Relaxed crystal structures

CsBaCo4As4 (Cmmm), relaxed in r2SCAN:
{"group": "Cmmm", "cell": {"a": 5.449, "b": 13.545, "c": 5.588}, "sites": [["Cs", "2a", 0, 0, 0], ["Ba", "2c", 0.5, 0, 0.5], ["Co", "8m", 0.25, 0.25, 0.2515], ["As", "4i", 0, 0.34, 0], ["As", "4j", 0, 0.1581, 0.5]]}

Li2BaMn2As3 (Cmc21), relaxed in r2SCAN:
{"group": "Cmc2_1", "cell": {"a": 4.339, "b": 13.55, "c": 11.975}, "sites": [["Ba", "4a", 0, 0.8075, 0.25], ["Mn", "4a", 0, 0.552, 0.1289], ["Mn", "4a", 0, 0.1598, 0.4478], ["Li", "4a", 0, 0.519, 0.3699], ["Li", "4a", 0, 0.1859, 0.0535], ["As", "4a", 0, 0.3796, 0.0505], ["As", "4a", 0, 0.345, 0.4539], ["As", "4a", 0, 0.0888, 0.2473]]}

Li2BaMn2As3 (P-4m2), relaxed in r2SCAN:
{"group": "P-4m2", "cell": {"a": 4.249, "c": 9.505}, "sites": [["Ba", "1d", 0, 0, 0.5], ["Mn", "2g", 0, 0.5, 0.1601], ["Li", "2g", 0, 0.5, 0.8404], ["As", "1a", 0, 0, 0], ["As", "2f", 0.5, 0.5, 0.3067]]}

BaMn2Cu2As3 (P-4m2), relaxed in r2SCAN:
{"group": "P-4m2", "cell": {"a": 4.099, "c": 9.598}, "sites": [["Ba", "1d", 0, 0, 0.5], ["Mn", "2g", 0, 0.5, 0.1527], ["Cu", "2g", 0, 0.5, 0.8397], ["As", "1a", 0, 0, 0], ["As", "2f", 0.5, 0.5, 0.3015]]}

BaMn2Ni2As3 (P-4m2), relaxed in r2SCAN:
{"group": "P-4m2", "cell": {"a": 4.035, "c": 9.42}, "sites": [["Ba", "1d", 0, 0, 0.5], ["Mn", "2g", 0, 0.5, 0.1494], ["Ni", "2g", 0, 0.5, 0.8488], ["As", "1a", 0, 0, 0], ["As", "2f", 0.5, 0.5, 0.2946]]}

BaMn2Ni2As3 (Cmc21), relaxed in r2SCAN:
{"group": "Cmc2_1", "cell": {"a": 4.138, "b": 12.486, "c": 11.826}, "sites": [["Ba", "4a", 0, 0.8207, 0.25], ["Mn", "4a", 0, 0.5397, 0.1387], ["Mn", "4a", 0, 0.1801, 0.4397], ["Ni", "4a", 0, 0.5522, 0.3554], ["Ni", "4a", 0, 0.1682, 0.0561], ["As", "4a", 0, 0.3604, 0.0382], ["As", "4a", 0, 0.3789, 0.455], ["As", "4a", 0, 0.0968, 0.2491]]}

LiBaMn2As3 (Pmm2), relaxed in r2SCAN:
{"group": "Pmm2", "cell": {"a": 4.244, "b": 4.255, "c": 8.95}, "sites": [["Ba", "1a", 0, 0, 0.512], ["Mn", "1b", 0, 0.5, 0.157], ["Mn", "1c", 0.5, 0, 0.8436], ["Li", "1c", 0.5, 0, 0.1648], ["As", "1a", 0, 0, -0.0023], ["As", "1d", 0.5, 0.5, 0.316], ["As", "1d", 0.5, 0.5, 0.7047]]}

Li3Ba2Mn3As5 (I-4m2), relaxed in r2SCAN:
{"group": "I-4m2", "cell": {"a": 4.255, "c": 31.606}, "sites": [["Ba", "4e", 0, 0, 0.1499], ["Mn", "4f", 0, 0.5, 0.0481], ["Mn", "2d", 0, 0.5, 0.75], ["Li", "4f", 0, 0.5, 0.952], ["Li", "2c", 0, 0.5, 0.25], ["As", "2a", 0, 0, 0], ["As", "4e", 0, 0, 0.4077], ["As", "4e", 0, 0, 0.2932]]}

LiBaMnAs2 (I-4m2), relaxed in r2SCAN:
{"group": "I-4m2", "cell": {"a": 4.294, "c": 12.406}, "sites": [["Ba", "2a", 0, 0, 0], ["Mn", "2c", 0, 0.5, 0.25], ["Li", "2d", 0, 0.5, 0.75], ["As", "4e", 0, 0, 0.3587]]}
